Relaxed crystal structures

NbSe2Cl2 (C2/m), relaxed in optB86b-vdW:
{"group": "C2/m", "cell": {"a": 6.341, "b": 11.414, "c": 6.921, "beta": 111.78}, "sites": [["Nb", "4g", 0, 0.1301, 0], ["Se", "4i", 0.1446, 0, 0.3402], ["Se", "4i", 0.3683, 0, 0.1419], ["Cl", "8j", 0.2176, 0.2115, 0.7764]]}

NbS2ICl (P-1), relaxed in optB86b-vdW:
{"group": "P-1", "cell": {"a": 6.445, "b": 6.776, "c": 7.428, "alpha": 84.51, "beta": 110.85, "gamma": 60.92}, "sites": [["Nb", "2i", 0.1386, 0.1132, 0.0003], ["S", "2i", 0.2186, 0.8513, 0.3121], ["S", "2i", 0.3517, 0.6733, 0.1306], ["Cl", "2i", 0.385, 0.9784, 0.7846], ["I", "2i", 1.0411, 0.4173, 0.259]]}

NbS2ICl (P-1), relaxed in optB86b-vdW:
{"group": "P-1", "cell": {"a": 6.456, "b": 6.796, "c": 7.095, "alpha": 87.21, "beta": 68.89, "gamma": 60.52}, "sites": [["Nb", "2i", 0.1386, 0.1128, -0.0004], ["S", "2i", 0.8778, 0.0279, 0.3114], ["S", "2i", 0.2111, 0.7458, 0.1301], ["Cl", "2i", 0.6219, 0.8586, 0.7833], ["I", "2i", 0.7604, 0.5626, 0.262]]}

AgNbI2Cl6 (P-1), no spin, relaxed in optB86b-vdW:
{"group": "P-1", "cell": {"a": 6.334, "b": 7.805, "c": 7.5, "alpha": 80.23, "beta": 55.81, "gamma": 69.01}, "sites": [["Ag", "1a", 0, 0, 0], ["Nb", "1c", 0, 0.5, 0], ["Cl", "2i", 0.3067, 0.2117, 0.9903], ["Cl", "2i", 0.6763, 0.3526, 0.1089], ["Cl", "2i", 0.8238, 0.5528, 0.3667], ["I", "2i", 0.9183, 0.8914, 0.4391]]}

NaNbI2Cl6 (P-1), relaxed in optB86b-vdW:
{"group": "P-1", "cell": {"a": 6.376, "b": 7.689, "c": 8.189, "alpha": 82.55, "beta": 52.36, "gamma": 69.64}, "sites": [["Na", "1a", 0, 0, 0], ["Nb", "1c", 0, 0.5, 0], ["Cl", "2i", 0.2953, 0.2029, 0.989], ["Cl", "2i", 0.6473, 0.3716, 0.1144], ["Cl", "2i", 0.801, 0.5705, 0.3501], ["I", "2i", 0.9213, 0.8789, 0.4556]]}

NaNbBr8 (P-1), no spin, relaxed in optB86b-vdW:
{"group": "P-1", "cell": {"a": 6.703, "b": 7.923, "c": 7.928, "alpha": 85.84, "beta": 56.72, "gamma": 71.88}, "sites": [["Na", "1a", 0, 0, 0], ["Nb", "1c", 0, 0.5, 0], ["Br", "2i", 0.3052, 0.2008, -0.0242], ["Br", "2i", 0.6572, 0.3621, 0.116], ["Br", "2i", 0.8422, 0.5712, 0.3667], ["Br", "2i", 0.9496, 0.8852, 0.4518]]}

KNbBr2Cl6 (P-1), no spin, relaxed in optB86b-vdW:
{"group": "P-1", "cell": {"a": 6.591, "b": 8.274, "c": 8.501, "alpha": 92.81, "beta": 42.21, "gamma": 76.43}, "sites": [["K", "1a", 0, 0, 0], ["Nb", "1c", 0, 0.5, 0], ["Cl", "2i", 0.1276, 0.2935, 0.1268], ["Cl", "2i", 0.5489, 0.4352, 0.1836], ["Cl", "2i", 0.6559, 0.7291, 0.3796], ["Br", "2i", 0.9295, 0.9029, 0.4557]]}

NaNbBr2Cl6 (P-1), relaxed in optB86b-vdW:
{"group": "P-1", "cell": {"a": 6.285, "b": 7.629, "c": 7.662, "alpha": 84.7, "beta": 55.95, "gamma": 70.97}, "sites": [["Na", "1a", 0, 0, 0], ["Nb", "1c", 0, 0.5, 0], ["Cl", "2i", 0.3051, 0.2041, 0.9746], ["Cl", "2i", 0.6555, 0.3658, 0.1202], ["Cl", "2i", 0.8464, 0.566, 0.3548], ["Br", "2i", 0.9469, 0.8841, 0.4519]]}

NaNbBr2Cl6 (P-1), relaxed in r2SCAN+rVV10:
{"group": "P-1", "cell": {"a": 6.282, "b": 7.571, "c": 7.683, "alpha": 84.35, "beta": 55.57, "gamma": 71.38}, "sites": [["Na", "1a", 0, 0, 0], ["Nb", "1c", 0, 0.5, 0], ["Cl", "2i", 0.304, 0.2033, 0.973], ["Cl", "2i", 0.657, 0.3618, 0.1174], ["Cl", "2i", 0.845, 0.5609, 0.3541], ["Br", "2i", 0.9472, 0.8858, 0.4529]]}

NaNbBr4Cl4 (P1), no spin, relaxed in optB86b-vdW:
{"group": "P1", "cell": {"a": 6.14, "b": 6.918, "c": 6.732, "alpha": 88.12, "beta": 79.25, "gamma": 88.99}, "sites": [["Na", "1a", 0, 0, 0], ["Nb", "1a", 0.4444, 0.4227, 0.016], ["Br", "1a", 0.0591, 0.8428, 0.4174], ["Br", "1a", 0.722, 1.0123, 0.5772], ["Cl", "1a", 0.0865, 0.3451, 0.1975], ["Cl", "1a", 0.2911, 0.6924, 0.8658], ["Br", "1a", 0.3311, 0.2221, 0.707], ["Br", "1a", 0.5447, 0.5943, 0.2967], ["Cl", "1a", 0.5608, 0.1121, 0.1204], ["Cl", "1a", 0.7806, 0.471, 0.798]]}

NaNbBr3Cl5 (P1), relaxed in optB86b-vdW:
{"group": "P1", "cell": {"a": 6.261, "b": 6.606, "c": 6.919, "alpha": 88.22, "beta": 80.1, "gamma": 86.49}, "sites": [["Na", "1a", 0, 0, 0], ["Nb", "1a", 0.4479, 0.349, 0.0923], ["Br", "1a", 0.1386, 0.7439, 0.5233], ["Br", "1a", 0.7988, 0.9206, 0.6561], ["Br", "1a", 0.5405, 0.5202, 0.3915], ["Cl", "1a", 0.1083, 0.2692, 0.2775], ["Cl", "1a", 0.3028, 0.6624, 0.9886], ["Cl", "1a", 0.3612, 0.1897, 0.8108], ["Cl", "1a", 0.589, 0.0332, 0.2061], ["Cl", "1a", 0.7911, 0.413, 0.9115]]}

NaNbBr3Cl5 (P1), relaxed in r2SCAN+rVV10:
{"group": "P1", "cell": {"a": 6.251, "b": 6.511, "c": 7.024, "alpha": 88.05, "beta": 81.11, "gamma": 85.21}, "sites": [["Na", "1a", 0, 0, 0], ["Nb", "1a", 0.448, 0.3318, 0.1174], ["Br", "1a", 0.1178, 0.7292, 0.5468], ["Br", "1a", 0.787, 0.9114, 0.6706], ["Br", "1a", 0.5417, 0.4913, 0.4108], ["Cl", "1a", 0.1133, 0.2415, 0.2894], ["Cl", "1a", 0.2889, 0.6487, 1.0177], ["Cl", "1a", 0.3615, 0.1767, 0.8329], ["Cl", "1a", 0.6015, 0.0052, 0.212], ["Cl", "1a", 0.7836, 0.4022, 0.9354]]}
